Relaxed structures from a DFT study of P on Se's site in free-standing monolayer 1T-HfSe2

They can include metastable forms and reference structures, such as a clean host or a free molecule. Learned potentials proposed many of the starting structures, and made any amorphous part.

A slab (Hf36PSe71, charge +2, net moment 1 μB), relaxed in r2SCAN+rVV10:
108
Lattice="22.5286 0 0 -11.2643 19.5103 0 0 0 19" pbc="T T F"
Se 3.761 4.341 7.843
Se 1.925 0.942 7.867
Se 5.662 1.076 7.905
Se 9.406 1.093 7.943
Se -0.1 4.448 7.868
Se 18.64 4.431 7.914
Se -1.931 7.64 7.936
Se 1.884 7.619 7.906
Se -3.777 10.853 7.946
Se 0.004 10.863 7.924
Se 3.771 10.852 7.944
Se -5.631 14.064 7.944
Se -1.863 14.098 7.928
Se 1.902 14.11 7.939
Se 11.279 17.181 7.913
Se -7.491 17.271 7.933
Se -3.732 17.335 7.922
Se 0.029 17.355 7.938
Se 13.176 1.102 7.971
Se 16.997 1.091 8.043
Se 7.491 4.329 7.951
Se 11.25 4.337 7.976
Se 14.99 4.351 7.994
Se 5.616 7.575 7.951
Se 9.365 7.575 7.977
Se 13.109 7.583 7.986
Se 16.831 7.623 7.954
Se 7.502 10.825 7.976
Se 11.244 10.812 7.985
Se 14.991 10.823 7.96
Se 13.139 14.016 7.951
Se 5.664 14.112 7.97
Se 9.384 14.057 7.991
Se 3.801 17.369 7.97
Se 7.564 17.427 8.042
Se 20.932 1.248 8.382
Hf 1.846 3.234 9.248
Hf 0.011 6.582 9.438
Hf -7.438 19.481 9.436
Hf 11.272 0.002 9.503
Hf 15.021 0.015 9.528
Hf 5.612 3.233 9.487
Hf 9.372 3.247 9.522
Hf 13.117 3.261 9.546
Hf -2.08 3.63 9.531
Hf 3.729 6.496 9.488
Hf 7.481 6.487 9.524
Hf 11.23 6.497 9.547
Hf 18.681 6.656 9.513
Hf 5.621 9.746 9.523
Hf 9.363 9.729 9.546
Hf -1.87 9.805 9.482
Hf 1.878 9.784 9.485
Hf 16.868 9.797 9.525
Hf -3.732 13.02 9.49
Hf 0.017 13.03 9.488
Hf 3.76 13.013 9.505
Hf 7.505 12.982 9.545
Hf 15.041 12.962 9.523
Hf 13.226 16.102 9.509
Hf -5.586 16.241 9.479
Hf -1.849 16.261 9.487
Hf 1.899 16.271 9.503
Hf 5.647 16.253 9.528
Hf -11.038 19.148 9.531
Hf -3.729 19.497 9.483
Hf 16.843 3.284 9.577
Hf 14.967 6.518 9.561
Hf 13.112 9.739 9.553
Hf 11.25 12.955 9.559
Hf 9.388 16.198 9.573
Hf 7.493 19.5 9.713
P -0.346 1.969 10.353
Se 3.624 2.165 10.953
Se 7.463 2.151 11.049
Se 1.81 5.308 10.954
Se 5.573 5.385 11.047
Se 0.002 8.701 11.039
Se -5.606 18.413 11.037
Se 11.24 2.156 11.082
Se 14.998 2.171 11.11
Se 18.755 2.274 11.126
Se 9.347 5.401 11.09
Se 13.111 5.419 11.112
Se 16.878 5.479 11.097
Se -1.886 5.584 11.12
Se 3.717 8.639 11.051
Se 7.474 8.647 11.09
Se -3.757 8.734 11.086
Se 11.238 8.657 11.11
Se 15.01 8.69 11.099
Se -5.611 11.936 11.086
Se -1.861 11.947 11.054
Se 1.881 11.935 11.055
Se 5.611 11.908 11.083
Se 9.372 11.898 11.11
Se 13.153 11.907 11.098
Se -7.458 15.142 11.083
Se 11.306 15.13 11.094
Se -3.727 15.178 11.053
Se 0.018 15.186 11.055
Se 3.768 15.185 11.071
Se 7.503 15.155 11.109
Se -9.248 18.337 11.119
Se -1.866 18.425 11.053
Se 1.892 18.433 11.071
Se 9.47 18.356 11.126
Se 5.627 18.423 11.157

A slab (Hf36PSe71, net moment 1 μB), relaxed in r2SCAN+rVV10:
108
Lattice="22.5286 0 0 -11.2643 19.5103 0 0 0 19" pbc="T T F"
Se 5.628 1.077 7.944
Se 9.384 1.078 7.938
Se 13.142 1.078 7.937
Se 16.898 1.077 7.944
Se 3.729 4.321 7.947
Se 7.503 4.33 7.931
Se 11.263 4.329 7.929
Se 15.023 4.33 7.931
Se 18.797 4.321 7.947
Se -1.872 7.587 7.944
Se 1.869 7.587 7.944
Se 5.624 7.584 7.931
Se 9.383 7.585 7.922
Se 13.143 7.585 7.923
Se 16.902 7.584 7.932
Se -3.751 10.839 7.938
Se -0.002 10.838 7.946
Se 3.748 10.839 7.938
Se 7.503 10.841 7.929
Se 11.263 10.841 7.923
Se 15.022 10.841 7.93
Se -5.63 14.094 7.938
Se -1.878 14.091 7.943
Se 1.875 14.091 7.943
Se 5.627 14.094 7.937
Se 9.384 14.097 7.931
Se 13.142 14.097 7.932
Se -7.507 17.347 7.944
Se -3.757 17.342 7.946
Se -0.001 17.341 7.943
Se 3.754 17.342 7.945
Se 7.504 17.347 7.944
Se 11.263 17.37 7.947
Se 1.891 1.074 7.952
Se 20.635 1.074 7.951
Se -0.001 4.352 7.951
Hf 3.737 0.009 9.514
Hf 7.5 0.005 9.505
Hf 11.263 0.003 9.498
Hf 15.027 0.005 9.505
Hf 18.79 0.009 9.513
Hf 9.375 3.25 9.487
Hf 13.15 3.25 9.487
Hf 5.593 3.252 9.485
Hf 16.932 3.252 9.485
Hf -0.001 6.483 9.514
Hf 3.735 6.47 9.485
Hf 7.499 6.497 9.478
Hf 11.263 6.499 9.476
Hf 15.026 6.497 9.479
Hf 18.79 6.47 9.485
Hf -5.628 9.746 9.488
Hf -1.88 9.744 9.505
Hf 1.877 9.744 9.505
Hf 5.625 9.746 9.487
Hf 9.383 9.756 9.476
Hf 13.143 9.756 9.476
Hf -7.515 13.015 9.488
Hf -3.759 13.004 9.499
Hf -0.001 13.002 9.501
Hf 3.757 13.005 9.498
Hf 7.512 13.015 9.487
Hf 11.263 13.016 9.479
Hf -5.643 16.262 9.505
Hf -1.882 16.26 9.501
Hf 1.88 16.26 9.501
Hf 5.64 16.263 9.505
Hf 9.405 16.289 9.485
Hf 13.121 16.289 9.486
Hf -0.001 0.093 9.579
Hf -1.797 3.204 9.579
Hf 1.794 3.204 9.579
P -0.002 2.167 10.985
Se 7.509 2.174 11.048
Se 11.263 2.172 11.046
Se 15.017 2.174 11.048
Se 5.632 5.42 11.047
Se 9.386 5.423 11.038
Se 13.14 5.423 11.038
Se 16.893 5.42 11.047
Se -3.763 8.668 11.048
Se 3.76 8.668 11.048
Se 7.512 8.669 11.038
Se 11.263 8.67 11.033
Se 15.014 8.668 11.039
Se -5.638 11.92 11.046
Se 5.635 11.92 11.046
Se 9.389 11.92 11.038
Se 13.137 11.92 11.039
Se -7.517 15.17 11.048
Se 7.514 15.17 11.048
Se 11.263 15.172 11.047
Se 3.771 2.162 11.078
Se 18.755 2.161 11.077
Se -1.883 5.436 11.077
Se 1.88 5.437 11.078
Se -0.001 8.678 11.063
Se -1.881 11.924 11.057
Se 1.878 11.924 11.056
Se -3.756 15.171 11.057
Se -0.001 15.174 11.056
Se 3.753 15.171 11.056
Se -9.375 18.414 11.078
Se -5.627 18.422 11.063
Se -1.876 18.427 11.057
Se 1.873 18.427 11.056
Se 5.624 18.422 11.063
Se 9.372 18.413 11.077

A slab (Hf36PSe71, charge +1), relaxed in r2SCAN+rVV10:
108
Lattice="22.5286 0 0 -11.2643 19.5103 0 0 0 19" pbc="T T F"
Se 3.735 4.323 7.811
Se 1.927 0.914 7.852
Se 5.669 1.063 7.891
Se 9.414 1.084 7.94
Se 7.491 4.326 7.926
Se 18.644 4.424 7.944
Se -0.122 4.463 7.851
Se -1.942 7.644 7.938
Se 1.878 7.629 7.888
Se 5.615 7.575 7.924
Se 0.003 10.868 7.926
Se 3.769 10.862 7.936
Se -1.861 14.101 7.937
Se 1.904 14.113 7.948
Se 11.276 17.186 7.945
Se -7.493 17.258 7.941
Se -3.729 17.332 7.929
Se 0.032 17.355 7.949
Se 13.187 1.095 7.98
Se 11.252 4.335 7.97
Se 14.997 4.348 8.007
Se 9.372 7.578 7.961
Se 13.117 7.585 7.989
Se 16.836 7.623 7.967
Se 7.503 10.828 7.967
Se 11.251 10.819 7.989
Se 14.995 10.825 7.972
Se -3.779 10.855 7.955
Se 13.143 14.021 7.968
Se -5.63 14.062 7.956
Se 5.665 14.124 7.978
Se 9.388 14.065 8.006
Se 3.807 17.372 7.991
Se 17.017 1.083 8.079
Se 7.57 17.447 8.078
Se 20.937 1.249 8.431
Hf 1.817 3.219 9.246
Hf 5.598 3.236 9.444
Hf 3.726 6.483 9.442
Hf 0.01 6.577 9.418
Hf -7.442 19.482 9.42
Hf 11.272 0.006 9.512
Hf 9.372 3.247 9.506
Hf 13.126 3.261 9.545
Hf 7.476 6.483 9.492
Hf 11.229 6.495 9.534
Hf 18.682 6.655 9.527
Hf 5.622 9.746 9.503
Hf 9.361 9.728 9.533
Hf -1.865 9.807 9.483
Hf 1.883 9.778 9.481
Hf 16.869 9.797 9.536
Hf -3.73 13.022 9.498
Hf 0.02 13.032 9.494
Hf 3.764 13.01 9.51
Hf 7.51 12.99 9.542
Hf 15.042 12.962 9.537
Hf 13.226 16.103 9.529
Hf -5.582 16.244 9.486
Hf -1.846 16.263 9.496
Hf 1.905 16.274 9.512
Hf 5.655 16.253 9.55
Hf -3.732 19.504 9.485
Hf 15.026 0.021 9.551
Hf 16.861 3.28 9.603
Hf -2.054 3.635 9.557
Hf 14.967 6.513 9.567
Hf 13.112 9.739 9.56
Hf 11.245 12.958 9.567
Hf 9.394 16.216 9.603
Hf -11.02 19.168 9.559
Hf 7.503 19.507 9.778
P -0.329 1.978 10.389
Se 3.623 2.172 10.932
Se 1.815 5.305 10.93
Se 7.45 2.165 11.028
Se 5.57 5.384 11.013
Se 3.723 8.622 11.025
Se 0.009 8.701 11.03
Se -5.603 18.419 11.033
Se 11.23 2.165 11.077
Se 14.984 2.178 11.122
Se 9.341 5.404 11.069
Se 13.106 5.422 11.11
Se 16.879 5.486 11.112
Se -1.867 5.602 11.131
Se 7.473 8.64 11.068
Se -3.752 8.739 11.094
Se 11.233 8.654 11.102
Se 15.009 8.69 11.105
Se -5.607 11.937 11.097
Se -1.857 11.947 11.059
Se 1.887 11.932 11.055
Se 5.613 11.894 11.074
Se 9.37 11.891 11.109
Se 13.153 11.904 11.106
Se -7.451 15.143 11.096
Se 7.5 15.138 11.121
Se 11.313 15.125 11.113
Se -3.724 15.179 11.061
Se 0.021 15.186 11.061
Se 3.769 15.183 11.081
Se -9.224 18.345 11.134
Se -1.864 18.43 11.058
Se 1.892 18.434 11.082
Se 18.749 2.293 11.159
Se 9.482 18.34 11.16
Se 5.623 18.42 11.189

A slab (Hf36PSe71, charge +1), relaxed in r2SCAN+rVV10:
108
Lattice="22.5286 0 0 -11.2643 19.5103 0 0 0 19" pbc="T T F"
Se 20.636 0.966 7.732
Se 18.686 4.327 7.786
Se 0.185 4.386 7.816
Se -1.847 7.636 7.844
Se 14.841 4.391 7.89
Se 16.83 7.608 7.899
Se -3.747 10.875 7.916
Se 13.146 14.044 7.942
Se 11.28 17.23 7.857
Se 1.916 1.123 8.01
Se 1.957 7.614 8.003
Se 13.083 7.56 8.028
Se 11.238 10.77 8.01
Se 14.986 10.828 7.955
Se 0.051 10.88 7.972
Se 9.375 13.984 7.962
Se -5.617 14.107 7.968
Se -1.845 14.132 8.004
Se 1.919 14.127 8.049
Se 7.521 17.302 7.976
Se -7.478 17.358 7.984
Se 5.635 1.118 8.117
Se 9.383 1.103 8.128
Se 13.145 1.095 8.091
Se 16.989 1.092 8.062
Se 11.213 4.322 8.117
Se 9.347 7.542 8.115
Se 5.626 7.551 8.128
Se 7.494 10.793 8.069
Se 3.795 10.854 8.055
Se 5.645 14.106 8.054
Se -3.729 17.378 8.052
Se 0.032 17.37 8.072
Se 3.795 17.368 8.07
Se 3.714 4.306 8.163
Se 7.462 4.317 8.167
Hf -1.789 3.291 9.035
Hf 16.678 3.406 9.251
Hf 11.283 19.428 9.341
Hf -3.73 6.534 9.361
Hf -0.007 6.557 9.447
Hf -5.612 9.769 9.455
Hf -1.868 9.791 9.454
Hf -7.491 12.992 9.506
Hf -3.742 13.023 9.517
Hf 11.271 12.979 9.525
Hf 9.423 16.188 9.455
Hf 13.162 16.212 9.481
Hf 7.655 19.437 9.494
Hf 15.07 0.017 9.611
Hf 14.988 6.592 9.551
Hf 9.375 9.734 9.633
Hf 1.884 9.769 9.568
Hf 13.125 9.772 9.56
Hf 0.019 13.029 9.563
Hf 3.767 13.007 9.617
Hf 7.519 12.98 9.599
Hf 5.662 16.241 9.629
Hf -5.627 16.253 9.553
Hf -1.867 16.264 9.605
Hf 1.906 16.278 9.626
Hf -7.524 19.484 9.601
Hf 0.008 19.498 9.648
Hf 1.766 3.239 9.656
Hf 5.582 3.237 9.74
Hf 9.337 3.246 9.71
Hf 13.059 3.241 9.662
Hf 3.73 6.499 9.679
Hf 7.482 6.496 9.717
Hf 11.24 6.503 9.671
Hf 5.626 9.747 9.654
Hf -3.766 19.502 9.658
Se -1.897 5.376 10.83
P -0.365 2.041 10.871
Se 16.962 5.36 10.948
Se -3.743 8.638 10.979
Se -0.041 8.666 11.047
Se 9.5 18.304 11.01
Se -9.458 18.386 11.033
Se 15.151 2.261 11.071
Se 1.751 5.427 11.134
Se 15.07 8.683 11.09
Se -5.617 11.903 11.053
Se -1.88 11.901 11.068
Se 1.87 11.931 11.141
Se 9.417 11.928 11.142
Se 13.17 11.917 11.094
Se 11.296 15.138 11.053
Se -7.518 15.151 11.074
Se -3.758 15.152 11.116
Se 7.574 15.17 11.117
Se 5.768 18.509 11.119
Se 19.843 2.046 11.195
Se 3.622 2.125 11.201
Se 11.283 2.158 11.238
Se 13.186 5.442 11.158
Se 3.71 8.689 11.191
Se 7.506 8.686 11.227
Se 11.289 8.691 11.177
Se 5.641 11.932 11.181
Se 0.017 15.174 11.152
Se 3.794 15.196 11.18
Se -5.665 18.388 11.163
Se -1.868 18.41 11.195
Se 1.938 18.453 11.184
Se 7.483 2.138 11.264
Se 5.582 5.42 11.268
Se 9.386 5.418 11.254

A slab (Hf36PSe71, net moment 1 μB), relaxed in HSE06:
108
Lattice="22.623 0 0 -11.3115 19.5921 0 0 0 19" pbc="T T F"
Se 1.903 1.082 7.946
Se 5.656 1.082 7.936
Se 9.429 1.083 7.931
Se 13.204 1.084 7.939
Se 3.746 4.341 7.939
Se 11.318 4.349 7.924
Se 15.093 4.349 7.936
Se 7.538 4.35 7.919
Se -1.877 7.621 7.948
Se 1.878 7.622 7.94
Se 5.65 7.618 7.92
Se 9.428 7.619 7.913
Se 13.205 7.618 7.921
Se 16.978 7.619 7.937
Se -3.762 10.886 7.942
Se 0.001 10.885 7.947
Se 3.765 10.888 7.933
Se 7.539 10.89 7.921
Se 11.316 10.889 7.917
Se 15.092 10.888 7.93
Se -5.647 14.154 7.938
Se -1.881 14.151 7.945
Se 1.886 14.153 7.943
Se 5.654 14.158 7.936
Se 9.428 14.161 7.928
Se 13.203 14.157 7.929
Se -7.533 17.422 7.94
Se -3.767 17.415 7.943
Se 0.004 17.415 7.943
Se 3.774 17.419 7.949
Se 7.539 17.425 7.947
Se 11.315 17.447 7.946
Se 16.973 1.085 7.951
Se 20.721 1.081 7.954
Se 18.88 4.342 7.955
Se 0.001 4.374 7.95
Hf 3.754 0.011 9.51
Hf 7.533 0.006 9.5
Hf 11.312 0.004 9.497
Hf 15.091 0.007 9.511
Hf 18.87 0.011 9.521
Hf 5.619 3.266 9.476
Hf 9.416 3.265 9.479
Hf 13.207 3.265 9.49
Hf 17.006 3.268 9.493
Hf -3.75 6.498 9.494
Hf 0.002 6.511 9.516
Hf 3.755 6.499 9.48
Hf 7.535 6.527 9.468
Hf 11.315 6.529 9.471
Hf 15.094 6.527 9.483
Hf -5.648 9.788 9.493
Hf -1.886 9.786 9.51
Hf 1.886 9.785 9.503
Hf 5.652 9.789 9.478
Hf 9.427 9.799 9.469
Hf 13.202 9.799 9.475
Hf -7.544 13.072 9.488
Hf -3.773 13.06 9.503
Hf 0.001 13.058 9.504
Hf 3.774 13.06 9.497
Hf 7.547 13.072 9.484
Hf 11.315 13.073 9.475
Hf -5.665 16.332 9.504
Hf -1.888 16.329 9.501
Hf 1.889 16.329 9.503
Hf 5.666 16.333 9.507
Hf -9.444 16.361 9.484
Hf 9.449 16.36 9.485
Hf 0 0.098 9.578
Hf -1.803 3.217 9.583
Hf 1.8 3.215 9.575
P 0.002 2.177 10.987
Se 7.541 2.186 11.04
Se 11.308 2.183 11.044
Se 5.659 5.443 11.037
Se 9.424 5.446 11.03
Se 13.193 5.447 11.039
Se 3.779 8.704 11.042
Se 7.544 8.705 11.029
Se 11.309 8.707 11.029
Se 15.075 8.706 11.043
Se 5.662 11.968 11.042
Se 9.43 11.969 11.034
Se 13.191 11.971 11.038
Se -7.547 15.235 11.048
Se 7.548 15.234 11.049
Se 11.312 15.236 11.046
Se 3.789 2.173 11.072
Se 15.079 2.184 11.055
Se 18.837 2.17 11.087
Se 16.964 5.444 11.056
Se -1.888 5.461 11.084
Se 1.892 5.458 11.074
Se -3.777 8.706 11.055
Se 0.002 8.715 11.066
Se -5.662 11.972 11.05
Se -1.887 11.975 11.061
Se 1.89 11.974 11.057
Se -3.771 15.238 11.059
Se 0 15.239 11.059
Se 3.77 15.234 11.059
Se -9.41 18.491 11.076
Se -5.649 18.501 11.06
Se -1.884 18.507 11.055
Se 1.88 18.505 11.06
Se 5.647 18.498 11.07
Se 9.415 18.492 11.082

A slab (Hf36PSe71, charge -1), relaxed in r2SCAN+rVV10:
108
Lattice="22.5286 0 0 -11.2643 19.5103 0 0 0 19" pbc="T T F"
Se 1.891 1.078 7.945
Se 5.63 1.079 7.934
Se 9.386 1.083 7.93
Se 13.143 1.083 7.931
Se 16.898 1.078 7.936
Se 20.637 1.077 7.946
Se 3.731 4.323 7.942
Se 7.508 4.336 7.932
Se 11.264 4.336 7.935
Se 15.021 4.334 7.931
Se 18.798 4.322 7.941
Se 0.001 4.353 7.949
Se -1.87 7.588 7.939
Se 1.871 7.589 7.94
Se 5.629 7.587 7.935
Se 9.386 7.588 7.936
Se 13.141 7.588 7.934
Se 16.899 7.587 7.932
Se -3.752 10.838 7.932
Se 0.001 10.836 7.937
Se 3.753 10.838 7.936
Se 7.508 10.839 7.939
Se 11.263 10.838 7.936
Se 15.019 10.839 7.935
Se -5.632 14.092 7.93
Se -1.878 14.089 7.929
Se 1.879 14.089 7.931
Se 5.631 14.092 7.934
Se 9.386 14.092 7.934
Se 13.141 14.092 7.931
Se -7.506 17.348 7.934
Se -3.757 17.343 7.932
Se 0.001 17.343 7.928
Se 3.757 17.343 7.935
Se 7.505 17.347 7.936
Se 11.263 17.369 7.939
Hf 3.736 0.01 9.502
Hf 7.5 0.006 9.493
Hf 11.264 0.004 9.487
Hf 15.028 0.006 9.495
Hf 18.792 0.012 9.504
Hf 5.591 3.253 9.476
Hf 9.375 3.25 9.487
Hf 13.151 3.25 9.487
Hf 16.934 3.254 9.476
Hf -3.737 6.468 9.477
Hf 0.001 6.484 9.509
Hf 3.738 6.469 9.479
Hf 7.5 6.498 9.485
Hf 11.265 6.5 9.489
Hf 15.028 6.499 9.483
Hf -5.626 9.747 9.488
Hf -1.879 9.744 9.498
Hf 1.879 9.744 9.499
Hf 5.626 9.748 9.492
Hf 9.384 9.757 9.491
Hf 13.144 9.758 9.489
Hf -7.514 13.018 9.487
Hf -3.759 13.005 9.488
Hf 0 13.002 9.486
Hf 3.758 13.006 9.492
Hf 7.515 13.018 9.491
Hf 11.264 13.019 9.484
Hf -5.644 16.264 9.493
Hf -1.882 16.26 9.483
Hf 1.881 16.261 9.485
Hf 5.643 16.264 9.497
Hf 9.408 16.295 9.476
Hf 13.118 16.293 9.474
Hf 0 0.101 9.575
Hf -1.794 3.204 9.578
Hf 1.792 3.205 9.579
P 0 2.169 10.983
Se 7.509 2.171 11.039
Se 11.264 2.168 11.04
Se 15.02 2.173 11.04
Se 5.63 5.417 11.044
Se 9.385 5.419 11.044
Se 13.144 5.42 11.043
Se 16.898 5.418 11.043
Se -3.759 8.668 11.041
Se 3.758 8.668 11.044
Se 7.51 8.668 11.047
Se 11.265 8.671 11.046
Se 15.019 8.668 11.044
Se -5.633 11.923 11.041
Se -1.878 11.927 11.044
Se 1.877 11.927 11.046
Se 5.633 11.923 11.045
Se 9.39 11.925 11.046
Se 13.14 11.925 11.044
Se -7.514 15.174 11.038
Se -3.752 15.174 11.041
Se -0.001 15.176 11.038
Se 3.752 15.174 11.045
Se 7.514 15.174 11.042
Se 11.265 15.179 11.043
Se -5.624 18.422 11.049
Se -1.875 18.425 11.041
Se 1.873 18.425 11.043
Se 3.775 2.16 11.068
Se 18.754 2.161 11.068
Se -1.883 5.439 11.071
Se 1.882 5.439 11.072
Se -0.001 8.681 11.055
Se -9.371 18.414 11.067
Se 5.623 18.423 11.052
Se 9.371 18.414 11.068

A slab (Hf36PSe71, charge -1), relaxed in HSE06:
108
Lattice="22.623 0 0 -11.3115 19.5921 0 0 0 19" pbc="T T F"
Se 5.654 1.078 7.949
Se 9.424 1.08 7.944
Se 13.197 1.08 7.942
Se 16.968 1.078 7.944
Se 3.746 4.338 7.946
Se 7.538 4.347 7.929
Se 11.311 4.348 7.929
Se 15.085 4.348 7.926
Se 18.88 4.338 7.945
Se -1.876 7.623 7.945
Se 1.876 7.623 7.944
Se 5.649 7.619 7.926
Se 9.425 7.619 7.92
Se 13.198 7.619 7.919
Se 16.974 7.62 7.926
Se -3.763 10.889 7.942
Se 3.763 10.888 7.941
Se 7.537 10.888 7.928
Se 11.311 10.886 7.921
Se 15.087 10.888 7.929
Se -5.649 14.156 7.944
Se 5.649 14.155 7.942
Se 9.423 14.155 7.928
Se 13.201 14.156 7.93
Se -7.533 17.422 7.95
Se 7.534 17.421 7.945
Se 11.312 17.444 7.947
Se 1.901 1.079 7.956
Se 20.723 1.08 7.955
Se 0 4.371 7.955
Se 0 10.887 7.953
Se -1.884 14.151 7.953
Se 1.883 14.151 7.953
Se -3.77 17.415 7.956
Se 0 17.413 7.953
Se 3.769 17.414 7.954
Hf 3.751 0.011 9.521
Hf 7.532 0.007 9.514
Hf 11.312 0.004 9.507
Hf 15.092 0.007 9.51
Hf 18.872 0.012 9.516
Hf 5.614 3.267 9.483
Hf 9.414 3.264 9.488
Hf 13.207 3.264 9.486
Hf 17.006 3.268 9.478
Hf -3.752 6.495 9.478
Hf 0.001 6.51 9.517
Hf 3.753 6.496 9.478
Hf 7.532 6.525 9.472
Hf 11.312 6.527 9.474
Hf 15.092 6.526 9.471
Hf -5.649 9.788 9.486
Hf -1.887 9.785 9.51
Hf 1.887 9.785 9.51
Hf 5.65 9.788 9.485
Hf 9.423 9.798 9.476
Hf 13.2 9.799 9.474
Hf -7.546 13.073 9.489
Hf -3.774 13.06 9.507
Hf 0 13.057 9.511
Hf 3.774 13.06 9.505
Hf 7.546 13.073 9.487
Hf 11.311 13.073 9.473
Hf -5.667 16.332 9.515
Hf -1.889 16.329 9.511
Hf 1.889 16.329 9.511
Hf 5.667 16.332 9.511
Hf 9.449 16.363 9.48
Hf 13.173 16.362 9.483
Hf 0 0.105 9.586
Hf -1.799 3.216 9.586
Hf 1.798 3.216 9.586
P 0 2.178 10.993
Se 11.312 2.185 11.048
Se 15.082 2.187 11.046
Se 5.657 5.444 11.042
Se 9.425 5.448 11.036
Se 13.198 5.448 11.035
Se 16.965 5.443 11.04
Se -3.779 8.702 11.046
Se 3.78 8.703 11.045
Se 7.545 8.704 11.035
Se 11.312 8.707 11.031
Se 15.078 8.704 11.035
Se -5.663 11.968 11.048
Se 5.663 11.969 11.046
Se 9.431 11.971 11.036
Se 13.191 11.971 11.036
Se 7.55 15.233 11.047
Se 11.311 15.236 11.044
Se 3.791 2.173 11.081
Se 7.542 2.187 11.05
Se 18.831 2.172 11.077
Se -1.892 5.464 11.077
Se 1.893 5.464 11.077
Se 0 8.715 11.067
Se -1.888 11.973 11.064
Se 1.889 11.973 11.064
Se -7.55 15.233 11.051
Se -3.771 15.235 11.066
Se 0 15.238 11.066
Se 3.772 15.235 11.064
Se -9.413 18.488 11.081
Se -5.65 18.5 11.072
Se -1.883 18.506 11.066
Se 1.883 18.506 11.065
Se 5.65 18.5 11.067
Se 9.411 18.488 11.078

A slab (Hf36PSe71, charge -2, net moment 1 μB), relaxed in r2SCAN+rVV10:
108
Lattice="22.5286 0 0 -11.2643 19.5103 0 0 0 19" pbc="T T F"
Se 5.628 1.075 7.943
Se 9.385 1.076 7.937
Se 13.145 1.077 7.941
Se 3.727 4.32 7.946
Se 7.505 4.331 7.923
Se 11.265 4.33 7.93
Se 15.023 4.33 7.928
Se -1.873 7.589 7.941
Se 1.868 7.59 7.94
Se 5.623 7.588 7.926
Se 9.385 7.588 7.919
Se 13.142 7.587 7.92
Se 16.903 7.586 7.93
Se -3.751 10.841 7.929
Se -0.001 10.84 7.945
Se 3.748 10.842 7.93
Se 7.504 10.845 7.93
Se 11.263 10.843 7.915
Se 15.022 10.843 7.93
Se -5.63 14.095 7.934
Se -1.876 14.092 7.941
Se 1.875 14.092 7.943
Se 5.628 14.097 7.939
Se 9.382 14.098 7.932
Se 13.143 14.098 7.931
Se -7.507 17.347 7.94
Se -3.756 17.343 7.946
Se 0 17.341 7.938
Se 7.503 17.348 7.946
Se 1.888 1.075 7.957
Se 16.898 1.075 7.95
Se 20.635 1.075 7.96
Se 18.797 4.319 7.951
Se -0.002 4.35 7.955
Se 3.755 17.344 7.952
Se 11.261 17.371 7.952
Hf 3.735 0.006 9.514
Hf 7.5 0.003 9.505
Hf 11.263 0.001 9.499
Hf 15.027 0.006 9.51
Hf 18.789 0.006 9.521
Hf 5.591 3.251 9.478
Hf 9.375 3.25 9.484
Hf 13.15 3.251 9.49
Hf 16.933 3.256 9.487
Hf -3.736 6.473 9.484
Hf 0.002 6.49 9.514
Hf 3.739 6.471 9.479
Hf 7.501 6.499 9.473
Hf 11.264 6.502 9.475
Hf 15.027 6.501 9.477
Hf -5.629 9.748 9.486
Hf -1.881 9.747 9.503
Hf 1.879 9.747 9.502
Hf 5.626 9.748 9.486
Hf 9.384 9.757 9.476
Hf 13.143 9.758 9.476
Hf -7.515 13.016 9.487
Hf -3.76 13.003 9.497
Hf -0.002 13.001 9.499
Hf 3.756 13.004 9.499
Hf 7.513 13.015 9.49
Hf 11.264 13.014 9.479
Hf -5.642 16.258 9.505
Hf -1.883 16.257 9.498
Hf 1.879 16.258 9.503
Hf 5.638 16.258 9.51
Hf 9.406 16.287 9.488
Hf 13.118 16.29 9.483
Hf -0.003 0.098 9.588
Hf -1.795 3.205 9.589
Hf 1.79 3.204 9.587
P -0.001 2.166 10.993
Se 7.508 2.174 11.042
Se 15.016 2.174 11.049
Se 5.631 5.419 11.04
Se 9.384 5.423 11.035
Se 13.139 5.424 11.037
Se 16.893 5.421 11.047
Se -3.764 8.666 11.044
Se 3.761 8.665 11.042
Se 7.512 8.666 11.042
Se 11.263 8.668 11.03
Se 15.014 8.668 11.044
Se -5.638 11.917 11.044
Se 5.635 11.916 11.047
Se 9.389 11.917 11.04
Se 13.138 11.918 11.04
Se -7.516 15.167 11.045
Se 7.514 15.166 11.05
Se 3.776 2.16 11.08
Se 11.262 2.172 11.05
Se 18.752 2.162 11.085
Se -1.883 5.441 11.077
Se 1.883 5.44 11.075
Se -0.001 8.679 11.067
Se -1.881 11.922 11.057
Se 1.877 11.921 11.056
Se -3.755 15.169 11.062
Se -0.003 15.171 11.054
Se 3.751 15.168 11.066
Se 11.264 15.17 11.053
Se -9.372 18.41 11.079
Se -5.625 18.419 11.062
Se -1.878 18.425 11.055
Se 1.872 18.425 11.06
Se 5.622 18.419 11.069
Se 9.373 18.41 11.083
